Relaxed surfaces of CeZrPd4Si4 (P4/mmm)

Miller indices refer to the conventional cell with roughly a = 4.1 Å, c = 10.2 Å. A slab's termination, or an adsorbate's site, needn't be the most stable one. Unless it was free, the lattice is the bulk crystal's, which may come from another functional.

A (103) slab (8 Ce, 32 Pd, 32 Si and 8 Zr atoms), relaxed in r2SCAN:
80
Lattice="8.1785 0 0 0 15.8423 0 0 0 24.7528" pbc="T T F"
Pd 0 2.882 8.001
Pd 4.089 2.882 8.001
Si 2.045 8.767 8.073
Si 6.134 8.767 8.073
Si 0 0.313 8.233
Si 4.089 0.313 8.233
Ce 0 6.422 8.241
Ce 4.089 6.422 8.241
Pd 2.045 11.182 8.244
Pd 6.134 11.182 8.244
Si 2.045 3.987 8.554
Si 6.134 3.987 8.554
Si 0 12.177 8.792
Si 4.089 12.177 8.792
Pd 2.045 1.297 9.044
Pd 6.134 1.297 9.044
Zr 2.045 14.175 8.97
Zr 6.134 14.175 8.97
Pd 0 9.578 9.122
Pd 4.089 9.578 9.122
Si 2.045 5.518 10.422
Si 6.134 5.518 10.422
Pd 2.045 8.047 10.385
Pd 6.134 8.047 10.385
Pd 0 15.761 10.612
Pd 4.089 15.761 10.612
Ce 0 3.171 10.912
Ce 4.089 3.171 10.912
Si 0 13.286 10.871
Si 4.089 13.286 10.871
Zr 2.045 11.083 11.219
Zr 6.134 11.083 11.219
Si 0 8.85 11.435
Si 4.089 8.85 11.435
Si 2.045 0.79 11.515
Si 6.134 0.79 11.515
Pd 0 6.428 11.554
Pd 4.089 6.428 11.554
Pd 2.045 14.15 11.923
Pd 6.134 14.15 11.923
Pd 2.045 4.877 12.829
Pd 6.134 4.877 12.829
Si 2.045 2.395 13.238
Si 6.134 2.395 13.238
Pd 0 12.6 13.199
Pd 4.089 12.6 13.199
Si 0 10.178 13.318
Si 4.089 10.178 13.318
Zr 2.045 7.944 13.534
Zr 6.134 7.944 13.534
Ce 0 0.014 13.841
Ce 4.089 0.014 13.841
Si 0 5.742 13.882
Si 4.089 5.742 13.882
Pd 0 3.267 14.141
Pd 4.089 3.267 14.141
Si 2.045 13.51 14.331
Si 6.134 13.51 14.331
Pd 2.045 10.98 14.368
Pd 6.134 10.98 14.368
Pd 0 9.449 15.631
Pd 4.089 9.449 15.631
Pd 2.045 1.888 15.709
Pd 6.134 1.888 15.709
Zr 2.045 4.853 15.782
Zr 6.134 4.853 15.782
Si 0 6.851 15.961
Si 4.089 6.851 15.961
Si 2.045 15.041 16.199
Si 6.134 15.041 16.199
Si 0 2.873 16.52
Si 4.089 2.873 16.52
Pd 2.045 7.846 16.508
Pd 6.134 7.846 16.508
Ce 0 12.605 16.512
Ce 4.089 12.605 16.512
Si 2.045 10.261 16.68
Si 6.134 10.261 16.68
Pd 0 0.303 16.752
Pd 4.089 0.303 16.752

A (112) slab (10 Ce, 40 Pd, 40 Si and 10 Zr atoms), relaxed in r2SCAN:
100
Lattice="11.5662 0 0 -5.7831 11.5726 0 0 0 26.7827" pbc="T T F"
Si -0.009 6.194 7.758
Si 5.774 6.194 7.758
Si -0.01 0.455 7.972
Si 5.773 0.455 7.972
Ce -2.9 7.349 8.134
Ce 2.883 7.349 8.134
Pd -1.434 4.323 8.373
Pd 1.436 4.332 8.375
Pd 4.35 4.323 8.373
Pd 7.219 4.332 8.375
Pd -4.369 10.248 8.508
Pd -1.418 10.236 8.504
Pd 1.414 10.248 8.508
Pd 4.365 10.236 8.504
Zr 2.899 1.346 8.817
Zr 8.682 1.346 8.817
Si 0.002 8.264 8.868
Si 5.785 8.264 8.868
Si 0.006 2.479 8.979
Si 5.789 2.479 8.979
Si 2.896 4.716 10.217
Si 8.68 4.716 10.217
Si -2.892 10.568 10.348
Si 2.891 10.568 10.348
Ce -0.002 5.746 10.826
Ce 5.781 5.746 10.826
Pd 1.451 2.813 10.913
Pd 4.339 2.814 10.912
Pd 7.234 2.813 10.913
Pd 10.122 2.814 10.912
Pd -4.349 8.721 10.866
Pd -1.442 8.721 10.869
Pd 1.434 8.721 10.866
Pd 4.341 8.721 10.869
Zr 0.003 11.55 11.092
Zr 5.786 11.55 11.092
Si -2.899 6.78 11.361
Si 2.884 6.78 11.361
Si 2.893 0.941 11.576
Si 8.676 0.941 11.576
Si 0 3.31 12.846
Si 5.783 3.31 12.846
Si -0.003 9.161 12.781
Si 5.78 9.161 12.781
Pd -1.45 7.304 13.331
Pd 1.443 7.306 13.333
Pd 4.333 7.304 13.331
Pd 7.226 7.306 13.333
Pd 4.34 1.389 13.45
Pd 10.123 1.389 13.45
Ce 2.892 4.348 13.391
Ce 8.675 4.348 13.391
Zr -2.892 10.134 13.391
Zr 2.892 10.134 13.391
Pd 1.45 1.391 13.452
Pd 7.233 1.391 13.452
Si 0 5.386 13.937
Si 5.783 5.386 13.937
Si 0.003 11.108 14.002
Si 5.786 11.108 14.002
Si -2.893 7.754 15.206
Si 2.89 7.754 15.206
Si 2.899 1.915 15.422
Si 8.682 1.915 15.422
Zr -0.003 8.718 15.691
Zr 5.78 8.718 15.691
Pd -1.451 5.883 15.869
Pd 1.444 5.882 15.87
Pd 4.332 5.883 15.869
Pd 7.227 5.882 15.87
Pd -4.341 11.547 15.914
Pd -1.434 11.547 15.917
Pd 1.442 11.547 15.914
Pd 4.349 11.547 15.917
Ce 0.002 2.949 15.957
Ce 5.785 2.949 15.957
Si -2.891 9.7 16.435
Si 2.892 9.7 16.435
Si 2.887 3.98 16.566
Si 8.67 3.98 16.566
Si -0.006 6.217 17.803
Si 5.777 6.217 17.803
Si -0.002 0.432 17.915
Si 5.781 0.432 17.915
Zr -2.899 7.349 17.966
Zr 2.884 7.349 17.966
Pd -4.365 10.032 18.279
Pd -1.414 10.02 18.275
Pd 1.418 10.032 18.279
Pd 4.369 10.02 18.275
Pd -1.436 4.363 18.407
Pd 1.434 4.372 18.41
Pd 4.347 4.363 18.407
Pd 7.217 4.372 18.41
Ce 2.9 1.346 18.648
Ce 8.683 1.346 18.648
Si 0.01 8.24 18.81
Si 5.793 8.24 18.81
Si 0.009 2.501 19.025
Si 5.792 2.501 19.025

A (102) slab (8 Ce, 32 Pd, 32 Si and 8 Zr atoms, net moment 1.2 μB), relaxed in r2SCAN:
80
Lattice="8.1785 0 0 0 12.9371 0 0 0 28.3492" pbc="T T F"
Ce 4.089 7.613 7.94
Pd 0 11.141 8.079
Pd 4.089 11.112 8.065
Si 2.044 9.992 8.527
Si 6.134 9.992 8.527
Si 0 0.712 8.719
Si 4.089 0.705 8.708
Pd 2.051 12.539 9.325
Pd 6.128 12.539 9.325
Pd 2.053 5.703 9.66
Pd 6.126 5.703 9.66
Zr 2.035 2.595 9.792
Zr 6.143 2.595 9.792
Si 4.089 4.607 9.939
Si 0 4.615 9.995
Si 2.013 8.127 10.045
Si 6.166 8.127 10.045
Pd 0 7.031 10.95
Ce 0 10.339 10.894
Ce 4.089 10.357 10.923
Pd 4.089 7.015 10.976
Pd 0 0.701 11.113
Pd 4.089 0.714 11.104
Si 0 3.094 11.807
Si 4.089 3.116 11.789
Si 2.046 12.583 11.825
Si 6.133 12.583 11.825
Pd 2.047 8.306 12.522
Pd 6.132 8.306 12.522
Pd 2.049 2.038 12.656
Pd 6.13 2.038 12.656
Zr 2.074 5.213 12.708
Zr 6.105 5.213 12.708
Si 2.041 10.682 13.241
Si 6.138 10.682 13.241
Si 0 7.292 13.361
Si 4.089 7.289 13.405
Pd 0 9.588 14.132
Pd 4.089 9.587 14.127
Pd 0 3.327 14.223
Pd 4.089 3.326 14.217
Ce 0 12.922 14.174
Ce 4.089 12.929 14.175
Si 0 5.625 14.945
Si 4.089 5.622 14.988
Si 2.049 2.232 15.108
Si 6.13 2.232 15.108
Zr 2.015 7.701 15.641
Zr 6.163 7.701 15.641
Pd 2.04 10.876 15.693
Pd 6.138 10.876 15.693
Pd 2.042 4.608 15.827
Pd 6.136 4.608 15.827
Si 2.043 0.331 16.524
Si 6.135 0.331 16.524
Si 4.089 9.821 16.542
Si 0 9.798 16.56
Pd 0 12.2 17.245
Pd 4.089 12.214 17.236
Ce 0 2.558 17.426
Pd 0 5.899 17.374
Pd 4.089 5.883 17.4
Ce 4.089 2.575 17.456
Si 2.076 4.787 18.304
Si 6.102 4.787 18.304
Si 0 8.307 18.41
Si 4.089 8.299 18.355
Zr 2.054 10.319 18.557
Zr 6.125 10.319 18.557
Pd 2.037 7.211 18.689
Pd 6.142 7.211 18.689
Pd 2.039 0.375 19.024
Pd 6.14 0.375 19.024
Si 0 12.209 19.642
Si 4.089 12.202 19.63
Si 2.045 2.922 19.823
Si 6.133 2.922 19.823
Pd 0 1.802 20.284
Pd 4.089 1.774 20.27
Ce 0 5.302 20.409

A (113) slab (10 Ce, 40 Pd, 40 Si and 10 Zr atoms), relaxed in r2SCAN:
100
Lattice="11.5662 0 0 -2.8915 13.2563 0 0 0 26.5125" pbc="T T F"
Ce 0.017 11.669 7.829
Si 5.952 2.946 8.247
Si -0.051 2.972 8.299
Pd 7.24 1.055 8.505
Pd 10.155 1.114 8.534
Pd 1.424 1.162 8.503
Pd 4.403 1.197 8.527
Si 2.866 12.449 8.594
Si 8.701 12.463 8.592
Si 0 8.639 8.952
Si 5.774 8.43 9.141
Zr 2.842 3.754 9.405
Zr 8.67 3.753 9.398
Pd 4.341 6.467 9.426
Pd 7.221 6.484 9.428
Pd -1.418 6.589 9.375
Pd 1.419 6.585 9.383
Ce 2.921 9.469 9.655
Ce 8.643 9.474 9.651
Si 5.785 4.576 9.816
Si -0.006 4.671 9.798
Si 8.676 1.038 10.392
Si 2.896 1.088 10.36
Si 5.784 10.291 10.541
Pd 4.362 12.323 10.5
Pd 7.21 12.329 10.492
Si -0.002 10.355 10.59
Pd -1.438 12.433 10.57
Pd 1.442 12.437 10.58
Zr -0.019 1.845 11.288
Zr 5.814 1.847 11.278
Si 2.871 6.59 11.295
Si 8.701 6.592 11.281
Pd 4.342 4.644 11.764
Pd 10.138 4.643 11.774
Pd 1.424 4.651 11.773
Pd 7.228 4.658 11.78
Si 2.883 2.691 12.004
Si 8.678 2.682 12.005
Ce 0.003 7.562 12.039
Ce 5.781 7.504 12.103
Si 2.938 12.42 12.479
Si 8.629 12.411 12.473
Pd -1.448 10.497 12.597
Pd 1.459 10.491 12.588
Pd 4.343 10.462 12.568
Pd 7.215 10.46 12.57
Si 2.885 8.465 12.716
Si 8.687 8.48 12.708
Zr 2.894 0.006 13.257
Zr 8.674 0.006 13.257
Si 0.007 4.804 13.798
Si 5.771 4.788 13.807
Pd 1.433 2.776 13.926
Pd 4.34 2.772 13.918
Pd 7.242 2.808 13.945
Pd 10.115 2.807 13.946
Si -0.048 0.849 14.035
Si 5.829 0.857 14.042
Ce 8.677 5.765 14.411
Ce 2.889 5.707 14.475
Si 0.009 10.578 14.51
Si 5.78 10.587 14.51
Pd 1.468 8.616 14.741
Pd 4.32 8.626 14.74
Pd 7.23 8.61 14.734
Pd -1.45 8.625 14.752
Si 0.021 6.678 15.219
Si 5.757 6.676 15.234
Zr 2.909 11.424 15.226
Zr 8.641 11.421 15.237
Pd 1.448 0.831 15.933
Pd 4.329 0.836 15.946
Si 2.892 2.913 15.925
Pd 7.248 0.939 16.023
Pd 10.096 0.946 16.013
Si 8.673 2.978 15.973
Si 5.781 12.231 16.122
Si -0.005 12.18 16.155
Si 2.898 8.596 16.716
Si 8.673 8.694 16.7
Ce -0.03 3.799 16.859
Ce 5.815 3.795 16.863
Pd 1.473 6.682 17.131
Pd 4.31 6.679 17.14
Pd -1.449 6.803 17.088
Pd 7.237 6.785 17.086
Zr 0.056 9.514 17.109
Zr 5.789 9.515 17.117
Si 8.685 4.839 17.373
Si 2.891 4.628 17.563
Si 0.025 0.819 17.92
Si 5.757 0.806 17.923
Pd -1.516 12.068 17.985
Pd 1.466 12.109 18.013
Pd 4.3 12.153 17.98
Pd 7.213 12.218 18.011
Si 2.938 10.295 18.214
Si 8.495 10.323 18.268
Ce 2.874 1.597 18.685
